Relaxed crystal structures

Pa2GaSb3 (P-4m2), relaxed in r2SCAN+rVV10:
{"group": "P-4m2", "cell": {"a": 4.227, "c": 8.652}, "sites": [["Pa", "2g", 0, 0.5, 0.2752], ["Ga", "1a", 0, 0, 0], ["Sb", "1b", 0.5, 0.5, 0], ["Sb", "2g", 0, 0.5, 0.6405]]}

Zr2SiSb3 (P-4m2), relaxed in r2SCAN+rVV10:
{"group": "P-4m2", "cell": {"a": 3.898, "c": 8.671}, "sites": [["Zr", "2g", 0, 0.5, 0.2539], ["Si", "1a", 0, 0, 0], ["Sb", "1b", 0.5, 0.5, 0], ["Sb", "2g", 0, 0.5, 0.6126]]}

Zr2TiSb3 (R-3m), relaxed in r2SCAN+rVV10:
{"group": "R-3m", "cell": {"a": 4.099, "c": 29.486}, "sites": [["Ti", "3a", 0, 0, 0], ["Zr", "6c", 0, 0, 0.1106], ["Sb", "3b", 0, 0, 0.5], ["Sb", "6c", 0, 0, 0.282]]}

NbSb2 (C2/m), relaxed in r2SCAN+rVV10:
{"group": "C2/m", "cell": {"a": 10.254, "b": 3.658, "c": 8.369, "beta": 120.07}, "sites": [["Nb", "4i", 0.152, 0, 0.1906], ["Sb", "4i", 0.4048, 0, 0.1104], ["Sb", "4i", 0.1485, 0, 0.5352]]}

Nb2SnSb3 (Cm), relaxed in r2SCAN+rVV10:
{"group": "Cm", "cell": {"a": 10.17, "b": 3.638, "c": 8.394, "beta": 118.82}, "sites": [["Nb", "2a", 0.152, 0, 0.1906], ["Nb", "2a", 0.8597, 0, 0.8292], ["Sb", "2a", 0.4097, 0, 0.1244], ["Sb", "2a", 0.602, 0, 0.8951], ["Sb", "2a", 0.1666, 0, 0.551], ["Sn", "2a", 0.8593, 0, 0.4692]]}

Hf2TiSb3 (R-3m), relaxed in r2SCAN+rVV10:
{"group": "R-3m", "cell": {"a": 4.086, "c": 29.083}, "sites": [["Ti", "3a", 0, 0, 0], ["Hf", "6c", 0, 0, 0.1104], ["Sb", "3b", 0, 0, 0.5], ["Sb", "6c", 0, 0, 0.2811]]}

HfSb (P63/mmc), relaxed in r2SCAN+rVV10:
{"group": "P6_3/mmc", "cell": {"a": 4.088, "c": 13.26}, "sites": [["Hf", "4f", "1/3", "2/3", 0.119], ["Sb", "2a", 0, 0, 0], ["Sb", "2d", "1/3", "2/3", 0.75]]}

Sc2TiSb3 (R-3m), relaxed in PBE:
{"group": "R-3m", "cell": {"a": 4.109, "c": 30.158}, "sites": [["Ti", "3a", 0, 0, 0], ["Sc", "6c", 0, 0, 0.1106], ["Sb", "3b", 0, 0, 0.5], ["Sb", "6c", 0, 0, 0.2815]]}

Sc2NbSb3 (R-3m), relaxed in PBE:
{"group": "R-3m", "cell": {"a": 4.126, "c": 30.044}, "sites": [["Nb", "3a", 0, 0, 0], ["Sc", "6c", 0, 0, 0.1108], ["Sb", "3b", 0, 0, 0.5], ["Sb", "6c", 0, 0, 0.2806]]}

PaSb2 (P4/nmm), relaxed in r2SCAN+rVV10:
{"group": "P4/nmm", "origin": 2, "cell": {"a": 4.309, "c": 8.733}, "sites": [["Pa", "2c", 0.25, 0.25, 0.2754], ["Sb", "2a", 0.75, 0.25, 0], ["Sb", "2c", 0.25, 0.25, 0.6371]]}

Pa2Sb3Te (P4mm), relaxed in r2SCAN+rVV10:
{"group": "P4mm", "cell": {"a": 4.337, "c": 8.921}, "sites": [["Pa", "1a", 0, 0, 0.272], ["Pa", "1b", 0.5, 0.5, 0.7277], ["Te", "1a", 0, 0, 0.6329], ["Sb", "1b", 0.5, 0.5, 0.3658], ["Sb", "2c", 0.5, 0, 0.0021]]}

Y2TiSb3 (R-3m), relaxed in PBE:
{"group": "R-3m", "cell": {"a": 4.236, "c": 31.699}, "sites": [["Ti", "3a", 0, 0, 0], ["Y", "6c", 0, 0, 0.1091], ["Sb", "3b", 0, 0, 0.5], ["Sb", "6c", 0, 0, 0.2856]]}

Nb2SnSb3 (Fmm2), relaxed in PBE:
{"group": "Fmm2", "cell": {"a": 5.816, "b": 9.718, "c": 9.499}, "sites": [["Nb", "8b", 0.25, 0.25, 0.25], ["Sn", "4a", 0, 0, 0.1522], ["Sb", "4a", 0, 0, 0.8466], ["Sb", "8c", 0, 0.3486, 0.0011]]}

Nb2SnSb3 (Fmm2), relaxed in r2SCAN+rVV10:
{"group": "Fmm2", "cell": {"a": 5.787, "b": 9.63, "c": 9.437}, "sites": [["Nb", "8b", 0.25, 0.25, 0.25], ["Sn", "4a", 0, 0, 0.1512], ["Sb", "4a", 0, 0, 0.8471], ["Sb", "8c", 0, 0.3493, 0.0013]]}
